Relaxed crystal structures

Ag2ZnSiS4 (I-4), relaxed in r2SCAN:
{"group": "I-4", "cell": {"a": 5.706, "c": 10.209}, "sites": [["Ag", "2a", 0, 0, 0], ["Ag", "2c", 0, 0.5, 0.25], ["Zn", "2b", 0, 0, 0.5], ["Si", "2d", 0, 0.5, 0.75], ["S", "8g", 0.2021, 0.2672, 0.6311]]}

Na2HgSiS4 (I-4), relaxed in r2SCAN:
{"group": "I-4", "cell": {"a": 6.286, "c": 9.853}, "sites": [["Na", "2a", 0, 0, 0], ["Na", "2c", 0, 0.5, 0.25], ["Hg", "2b", 0, 0, 0.5], ["Si", "2d", 0, 0.5, 0.75], ["S", "8g", 0.1945, 0.2873, 0.6363]]}

Li2CdSiSe4 (I-42m), relaxed in r2SCAN:
{"group": "I-42m", "cell": {"a": 5.751, "c": 11.548}, "sites": [["Cd", "2a", 0, 0, 0], ["Si", "2b", 0, 0, 0.5], ["Li", "4d", 0, 0.5, 0.25], ["Se", "8i", 0.2797, 0.2797, 0.1225]]}

Li2MgSiTe4 (I-4), relaxed in r2SCAN:
{"group": "I-4", "cell": {"a": 6.44, "c": 11.909}, "sites": [["Li", "2a", 0, 0, 0], ["Li", "2c", 0, 0.5, 0.25], ["Mg", "2b", 0, 0, 0.5], ["Si", "2d", 0, 0.5, 0.75], ["Te", "8g", 0.2321, 0.2754, 0.63]]}

NaLiMgSiTe4 (I-4), relaxed in r2SCAN:
{"group": "I-4", "cell": {"a": 6.95, "c": 10.714}, "sites": [["Li", "2a", 0, 0, 0], ["Na", "2c", 0, 0.5, 0.25], ["Mg", "2b", 0, 0, 0.5], ["Si", "2d", 0, 0.5, 0.75], ["Te", "8g", 0.2134, 0.2883, 0.6191]]}

Li2MgSiTe4 (Pc), relaxed in r2SCAN:
{"group": "Pn", "cell": {"a": 9.012, "b": 7.59, "c": 7.237, "beta": 90.36}, "sites": [["Si", "2a", 0, 0.8224, 0], ["Mg", "2a", 0.2453, 0.3194, 0.0005], ["Li", "2a", 0.7571, 0.3225, 0.0033], ["Li", "2a", 0.5007, 0.849, -0.0081], ["Te", "2a", 0.0052, 0.8133, 0.3487], ["Te", "2a", 0.4963, 0.8665, 0.3793], ["Te", "2a", 0.2675, 0.3296, 0.3886], ["Te", "2a", 0.7311, 0.3274, 0.3835]]}

Li2MgSiTe2Se2 (Pc), relaxed in r2SCAN:
{"group": "Pn", "cell": {"a": 8.598, "b": 7.457, "c": 6.818, "beta": 91.38}, "sites": [["Si", "2a", -0.016, 0.8138, 0.017], ["Mg", "2a", 0.2508, 0.3064, 0.0199], ["Li", "2a", 0.7359, 0.3438, -0.0145], ["Li", "2a", 0.5077, 0.8636, -0.0238], ["Se", "2a", -0.0047, 0.8123, 0.353], ["Te", "2a", 0.4851, 0.8717, 0.3868], ["Se", "2a", 0.261, 0.3201, 0.4007], ["Te", "2a", 0.7234, 0.3376, 0.3918]]}

Na2CdSiSe4 (Pmn21), relaxed in r2SCAN:
{"group": "Pmn2_1", "cell": {"a": 8.08, "b": 8.038, "c": 6.956}, "sites": [["Si", "2a", 0, 0.8353, 0], ["Cd", "2a", 0, 0.1308, 0.4953], ["Na", "4b", 0.2402, 0.335, -0.0046], ["Se", "2a", 0, 0.8401, 0.3258], ["Se", "2a", 0, 0.096, 0.8789], ["Se", "4b", 0.2715, 0.3139, 0.4056]]}

Na2CdSiSe4 (Pc), relaxed in r2SCAN:
{"group": "Pn", "cell": {"a": 9.276, "b": 7.117, "c": 6.868, "beta": 90.1}, "sites": [["Si", "2a", 0, 0.8123, 0], ["Cd", "2a", 0.2462, 0.3053, -0.0006], ["Na", "2a", 0.7585, 0.3105, -0.0105], ["Na", "2a", 0.495, 0.8338, -0.0249], ["Se", "2a", -0.0082, 0.7873, 0.3304], ["Se", "2a", 0.5131, 0.8829, 0.3976], ["Se", "2a", 0.2889, 0.3054, 0.3837], ["Se", "2a", 0.7053, 0.3336, 0.3983]]}

Li2MgSiTe2Se2 (Pc), relaxed in r2SCAN:
{"group": "Pn", "cell": {"a": 8.694, "b": 7.116, "c": 7.018, "beta": 89.42}, "sites": [["Si", "2a", 0.016, 0.8304, -0.017], ["Mg", "2a", 0.2407, 0.3334, -0.0197], ["Li", "2a", 0.7772, 0.297, 0.016], ["Li", "2a", 0.4919, 0.8344, 0.0065], ["Te", "2a", 0.0138, 0.814, 0.3409], ["Se", "2a", 0.509, 0.8666, 0.3742], ["Te", "2a", 0.2773, 0.3387, 0.3787], ["Se", "2a", 0.7348, 0.3162, 0.3757]]}

Li2MgSiTe3Se (Pc), relaxed in r2SCAN:
{"group": "Pn", "cell": {"a": 8.899, "b": 7.321, "c": 7.117, "beta": 90.23}, "sites": [["Si", "2a", 0, 0.8365, -0.008], ["Mg", "2a", 0.2343, 0.3101, -0.0092], ["Li", "2a", 0.7715, 0.3103, -0.0106], ["Li", "2a", 0.4995, 0.8479, 0.0186], ["Te", "2a", 0.0051, 0.814, 0.3455], ["Se", "2a", 0.4996, 0.8687, 0.3824], ["Te", "2a", 0.2652, 0.3239, 0.384], ["Te", "2a", 0.7328, 0.3221, 0.3762]]}

Li2MgSiTe3Se (Pc), relaxed in r2SCAN:
{"group": "Pn", "cell": {"a": 8.809, "b": 7.568, "c": 6.978, "beta": 89.82}, "sites": [["Si", "2a", 0, 0.8188, 0.022], ["Mg", "2a", 0.2555, 0.3144, -0.0022], ["Li", "2a", 0.7405, 0.3138, -0.0037], ["Li", "2a", 0.5013, 0.8727, -0.0131], ["Se", "2a", 0.001, 0.8135, 0.3513], ["Te", "2a", 0.4963, 0.8721, 0.39], ["Te", "2a", 0.2639, 0.3296, 0.4006], ["Te", "2a", 0.7359, 0.3268, 0.3934]]}

Li2MgSiTe3Se (Pna21), relaxed in r2SCAN:
{"group": "Pna2_1", "cell": {"a": 14.151, "b": 7.124, "c": 9.35}, "sites": [["Si", "4a", 0.076, 0.1513, 0.25], ["Se", "4a", 0.9198, 0.2437, 0.2542], ["Te", "4a", 0.1107, 0.8054, 0.2564], ["Te", "4a", 0.1388, 0.292, 0.0221], ["Te", "4a", 0.1497, 0.2789, 0.4764], ["Mg", "4a", 0.3304, 0.3942, 0.0375], ["Li", "4a", 0.3366, 0.4038, 0.4703], ["Li", "4a", -0.009, 0.54, 0.1269]]}
